Relaxed surfaces of FeNi2O4 (Fd-3m)

Miller indices refer to the conventional cell with roughly a = 8.2 Å. A slab's termination, or an adsorbate's site, needn't be the most stable one. Unless it was free, the lattice is the bulk crystal's, which may come from another functional.

A (100) slab (12 Fe, 24 Ni and 48 O atoms, net moment 24 μB), relaxed in r2SCAN:
84
Lattice="8.1918 0 0 0 8.1918 0 0 0 26.4277" pbc="T T F"
O 7.948 0.199 7.87
O 2.291 5.944 7.87
O 1.909 2.161 7.992
O 0.139 3.983 7.992
O 6.014 6.298 7.992
O 4.226 8.037 7.992
Ni 8.175 2.096 8.126
Ni 2.065 4.048 8.126
Ni 4.152 6.145 8.139
Ni 6.088 8.191 8.139
O 6.24 1.88 8.285
O 4 4.264 8.285
Fe 1.024 7.168 8.316
Fe 3.154 1.108 8.917
Fe 7.085 5.035 8.917
O 0.103 6.242 9.887
O 1.945 8.093 9.887
O 6.181 0.066 10.137
Ni 6.133 2.038 10.121
O 8.091 2.003 10.126
O 4.172 2.116 10.124
O 6.068 4.028 10.124
O 2.149 4.141 10.126
Ni 4.107 4.105 10.121
O 4.059 6.078 10.137
Ni 8.12 0.065 10.251
Ni 2.12 6.079 10.251
Fe 1.024 3.072 11.175
Fe 5.12 7.168 11.214
O 6.07 2.114 12.037
O 4.17 4.03 12.037
Ni 2.043 -0.001 12.206
O 2.11 1.951 12.207
Ni 4.078 2.037 12.15
Ni 6.161 4.107 12.15
O 8.13 4.193 12.207
Ni 0.005 6.145 12.206
O 1.978 6.227 12.182
O 0.07 8.109 12.182
O 4.009 0.057 12.263
O 6.23 6.087 12.263
Fe 7.141 1.024 13.214
Fe 3.099 5.12 13.214
O 2.11 0.097 14.221
Ni 2.043 2.049 14.222
O 4.009 1.991 14.165
O 0.07 2.131 14.246
O 1.978 4.013 14.246
Ni 0.005 4.095 14.222
O 6.23 4.153 14.165
O 8.13 6.047 14.221
Ni 4.078 0.011 14.278
Ni 6.161 6.133 14.278
O 4.17 6.21 14.391
O 6.07 8.126 14.391
Fe 5.12 3.072 15.214
Fe 1.024 7.168 15.252
Ni 8.12 1.983 16.176
Ni 2.12 4.161 16.176
Ni 6.133 0.01 16.307
O 8.091 0.045 16.301
O 6.181 1.982 16.29
O 4.059 4.162 16.29
O 2.149 6.099 16.301
Ni 4.107 6.134 16.307
O 6.068 6.212 16.304
O 4.172 8.124 16.304
O 1.945 2.146 16.541
O 0.103 3.997 16.541
Fe 3.154 0.94 17.511
Fe 7.085 5.204 17.511
O 6.24 0.168 18.142
Fe 1.024 3.072 18.112
O 4 5.976 18.142
Ni 6.088 2.049 18.289
Ni 4.152 4.095 18.289
Ni 2.065 6.192 18.302
Ni 8.175 8.144 18.302
O 4.226 2.203 18.436
O 6.014 3.941 18.436
O 0.139 6.257 18.435
O 1.909 8.078 18.435
O 7.948 1.848 18.558
O 2.291 4.295 18.558

A (100) slab (6 Fe, 12 Ni and 24 O atoms, net moment 12 μB), relaxed in r2SCAN with the first 14 atoms held:
42
Lattice="5.7925 0 0 0 5.7925 0 0 0 25.4745" pbc="T T F"
Fe 4.344 2.896 11.166
O 0.1 0 12.119
O 2.796 0 12.119
Ni 1.448 1.448 12.19
Ni 1.448 4.344 12.19
O 0.1 2.896 12.261
O 2.796 2.896 12.261
Fe 4.344 0 13.214
O 1.448 1.548 14.167
Ni 0 2.896 14.238
Ni 2.896 2.896 14.238
O 1.448 4.244 14.167
O 4.344 1.548 14.309
O 4.344 4.244 14.309
Fe 1.448 0.879 7.928
O 2.935 2.731 7.892
O 5.754 2.731 7.892
O 3.036 5.751 7.988
O 5.653 5.751 7.988
Ni 4.344 1.402 8.085
Ni 4.344 4.19 8.054
Fe 1.448 3.152 8.992
O 1.448 1.399 9.928
O 4.344 4.383 10.038
O 4.344 1.354 10.074
Ni 2.935 5.791 10.132
Ni 5.754 5.791 10.132
O 1.448 4.51 10.212
Fe 1.448 0.004 15.176
O 3.018 0.001 16.181
O 5.671 0.001 16.181
Ni 4.344 1.438 16.237
O 2.989 2.898 16.242
O 5.699 2.898 16.242
Ni 4.344 4.358 16.234
Fe 1.448 2.897 17.37
O 4.344 1.2 18.088
O 4.344 4.591 18.083
Ni 0.011 0 18.163
Ni 2.885 0 18.163
O 1.448 1.229 18.29
O 1.448 4.563 18.29

A (310) slab (16 Fe, 32 Ni and 64 O atoms, net moment 30.7 μB), relaxed in r2SCAN:
112
Lattice="8.1918 0 0 0 12.9524 0 0 0 24.5914" pbc="T T F"
O 6.289 2.403 7.057
O 6.205 9.6 7.064
Ni 4.514 2.641 7.376
O 7.82 12.021 7.582
O 4.233 4.434 7.673
Fe 7.242 0.996 7.788
Ni 6.207 4.515 7.781
Ni 6.078 11.231 7.836
O 8.131 4.679 7.994
O 4.194 11.139 8.041
Fe 5.758 8.313 8.207
O 6.326 6.482 8.322
O 2.171 0.082 8.39
O 1.879 6.575 8.391
Ni 0.024 6.454 8.494
Ni 3.981 12.91 8.574
O 5.823 12.916 8.603
Fe 3.025 5.194 8.89
O 3.975 1.808 8.972
O 8.173 8.277 8.955
Ni 1.973 8.391 9.045
Fe 0.947 11.723 8.952
O 0.08 1.889 9.061
Ni 2.01 1.87 9.079
O 4.034 8.568 9.09
O 1.945 3.767 9.619
O 1.954 10.278 9.631
Ni 0 3.894 9.667
O 6.249 3.938 9.681
Ni 4.04 10.386 9.729
O 6.143 10.384 9.692
Ni 6.12 5.846 10.298
O 4.116 5.888 10.309
Fe 5.142 2.57 10.365
O 8.101 5.78 10.374
Fe 7.262 9.058 10.42
O 4.118 12.168 10.443
Ni 6.12 12.272 10.461
O 8.134 12.334 10.476
Ni 4.054 7.77 10.908
O 2.005 1.336 10.989
Ni 8.183 1.263 10.99
O 6.083 7.73 10.988
O 2.04 7.867 10.963
O 6.17 1.214 11.089
O 0.059 3.18 11.44
O 3.952 9.671 11.488
Ni 2.053 3.23 11.584
Ni 1.993 9.722 11.648
O 4.035 3.3 11.706
Fe 1.013 6.506 11.689
Fe 3.013 12.945 11.772
O 0.052 9.783 11.864
O 2.191 5.129 12.249
Ni 4.079 5.182 12.218
O 5.963 5.257 12.209
O 6.287 11.709 12.343
O 1.867 11.581 12.383
Ni 8.175 11.656 12.373
O 4.148 7.055 12.727
Fe 7.109 3.894 12.819
O 8.131 0.586 12.885
Ni 6.089 7.116 12.943
Fe 5.109 10.332 12.903
Ni 6.149 0.656 13.007
O 8.048 7.168 13.103
O 4.155 0.705 13.152
O 2.074 2.672 13.503
O 6.101 2.55 13.602
Ni 4.087 2.623 13.601
O 6.136 8.971 13.629
O 1.987 9.108 13.603
Ni 8.15 9.068 13.684
O 4.038 4.504 14.115
Ni 2.024 4.566 14.131
O 0.022 4.67 14.148
Fe 1.046 1.315 14.226
Fe 3.166 7.78 14.172
O 4.005 11.058 14.218
O 0.02 10.95 14.283
Ni 2.024 10.992 14.293
O 2.047 6.454 14.899
Ni 8.136 6.452 14.863
O 2.154 12.9 14.911
Ni 4.096 12.945 14.925
O 6.041 0.119 14.972
O 6.05 6.56 14.96
O 4.176 1.997 15.53
Ni 6.106 2.015 15.513
O 8.13 8.27 15.502
Ni 6.069 8.447 15.547
O 8.071 2.077 15.619
Fe 5.043 5.115 15.639
O 4.077 8.562 15.636
Fe 7.121 11.644 15.702
O 1.728 3.922 15.989
Ni 8.076 3.928 16.018
Ni 4.12 10.384 16.097
O 6.266 3.803 16.201
O 5.975 10.263 16.2
O 2.23 10.356 16.269
Fe 1.662 8.525 16.384
O 0.098 5.7 16.551
O 4.035 12.159 16.597
Fe 3.146 2.889 16.803
Ni 1.982 5.607 16.755
Ni 2.111 12.323 16.811
O 0.137 12.404 16.919
O 3.724 4.817 17.01
Ni 0.418 1.244 17.216
O 2.193 1.483 17.535
O 2.109 7.238 17.528

A (311) slab (10 Fe, 20 Ni and 40 O atoms, net moment 16.7 μB), relaxed in r2SCAN with the first 23 atoms held:
70
Lattice="5.7925 0 0 -2.8962 9.6058 0 0 0 25.9362" pbc="T T F"
O 4.344 3.809 10.86
O 0.1 8.702 10.903
O 2.796 8.702 10.903
Ni 4.344 0.437 11.456
O -0.1 1.777 12.01
O 2.996 1.777 12.01
O 1.448 6.67 12.053
O -1.448 6.61 12.181
Fe 1.448 4.803 12.383
Ni 4.344 3.056 12.691
Ni 0 7.859 12.691
Ni 2.896 7.859 12.691
Fe 1.448 1.31 13
O 1.448 9.109 13.202
O -1.448 9.048 13.33
O -0.1 4.336 13.373
O 2.996 4.336 13.373
Ni -1.448 5.676 13.926
O 4.344 2.304 14.522
O -0.1 7.016 14.48
O 2.996 7.016 14.48
O 1.448 2.243 14.65
Fe 4.344 0.437 14.853
O -1.448 5.934 7.184
O 0.047 0.887 7.306
O 2.849 0.887 7.306
O 1.448 5.918 7.368
Ni 1.448 1.98 7.794
Fe 4.344 4.193 7.766
Ni -0.015 7.018 7.815
Ni 2.911 7.018 7.815
Fe 4.344 0.524 8.02
O 0.127 3.465 8.327
O 2.77 3.465 8.327
O -1.448 8.13 8.271
O 1.448 8.182 8.294
Ni 1.448 4.828 8.961
O 4.344 1.358 9.647
O 0.083 6.128 9.593
O 2.813 6.128 9.593
O 1.448 1.395 9.655
Fe -1.448 9.127 9.895
Ni 0.009 2.612 10.198
Ni 2.887 2.612 10.198
Ni 1.448 7.423 10.224
Fe -1.448 5.669 10.571
O 1.448 3.905 10.686
Ni -0.001 3.509 15.18
Ni 2.897 3.509 15.18
Ni -1.448 8.291 15.175
Fe 1.448 6.562 15.444
O 4.344 4.761 15.712
O 1.448 4.719 15.798
O -2.818 9.572 15.806
O -0.078 9.572 15.806
Ni 1.448 1.293 16.39
O 0.099 2.622 17.018
O 2.797 2.622 17.018
O -1.448 7.549 17.139
O 1.448 7.553 17.169
Fe -1.448 5.616 17.427
Ni 1.448 3.934 17.63
Ni -0.004 8.769 17.619
Ni 2.9 8.769 17.619
Fe 4.344 1.969 17.732
O 1.448 0.287 18.022
O 4.344 0.219 18.278
O 0.066 5.145 18.38
O 2.83 5.145 18.38
Ni 1.448 6.339 18.584

A (210) slab (12 Fe, 24 Ni and 48 O atoms, net moment 21.9 μB), relaxed in r2SCAN with the first 34 atoms held:
84
Lattice="8.1918 0 0 -4.0959 9.1587 0 0 0 25.2571" pbc="T T F"
O 6.215 3.758 10.733
O 0.071 8.211 10.67
O 1.977 3.569 10.797
Ni 0 3.663 10.765
Ni 2.048 8.243 10.765
O 4.025 8.275 10.86
Fe 5.12 2.29 11.223
O 1.977 1.011 11.649
O -0.071 5.464 11.586
O 6.215 0.821 11.713
Ni 0 0.916 11.681
Ni -2.048 5.495 11.681
O 4.167 5.527 11.776
Fe -1.024 8.701 12.139
O 0.071 2.716 12.502
Ni 2.048 2.748 12.597
O -2.119 7.232 12.629
Ni 4.096 7.327 12.597
O 2.119 7.422 12.565
O 4.025 2.779 12.692
Fe 1.024 5.953 13.055
O 4.025 9.127 13.418
Ni 6.144 0 13.513
O 2.119 4.484 13.544
Ni 4.096 4.579 13.513
O 6.073 4.674 13.481
O 4.167 0.032 13.608
Fe -1.024 3.206 13.971
O 4.167 6.379 14.334
Ni 4.096 1.832 14.429
O 2.119 1.927 14.397
Ni -2.048 6.411 14.429
O 6.073 1.737 14.46
O -0.071 6.443 14.524
O 2.02 6.014 7.131
O 6.082 2.684 7.998
O 2.192 2.924 8.04
Fe 1.546 4.578 7.972
O 3.744 8.354 7.976
Ni 2.011 7.579 8.057
Ni 4.143 2.857 8.158
O 0.124 7.482 8.212
Fe 7.174 1.25 8.459
O 2.174 0.11 8.913
Ni 6.15 4.508 8.917
O 4.21 4.592 8.897
O 0.017 4.663 8.948
Ni 3.992 0.004 8.994
O 1.74 9.147 9.002
Fe -3.109 7.869 9.255
O 4.002 1.749 9.739
O -2.033 6.351 9.733
Ni 2.017 1.85 9.765
Ni -0.019 6.455 9.822
O 2.027 6.499 9.8
O 0.035 1.833 9.886
Fe 3.115 5.044 10.315
Fe 1.032 0.486 14.849
O 4.071 3.626 15.256
Ni 2.066 3.683 15.318
O -1.988 8.19 15.339
O 0.087 3.81 15.363
Ni 0 8.243 15.366
O 1.999 8.336 15.403
Fe 3.158 6.908 15.881
O 4.193 0.915 16.234
Ni 0.022 5.503 16.235
Ni 6.124 0.967 16.254
O 2.096 5.444 16.334
O -0.116 1.038 16.351
O -2.094 5.609 16.373
Fe 5.081 4.029 16.854
O 1.763 2.67 17.025
O -0.161 7.209 16.98
Ni -0.075 2.808 17.07
Ni -1.977 7.34 17.142
O 6.305 2.655 17.196
O 4.321 7.415 17.312
Fe 3.169 1.555 17.637
Ni 0.43 0.034 17.819
O 0.16 4.501 17.833
Ni 2.115 4.331 17.943
O -1.852 9.116 18.11
O 3.819 3.464 18.158
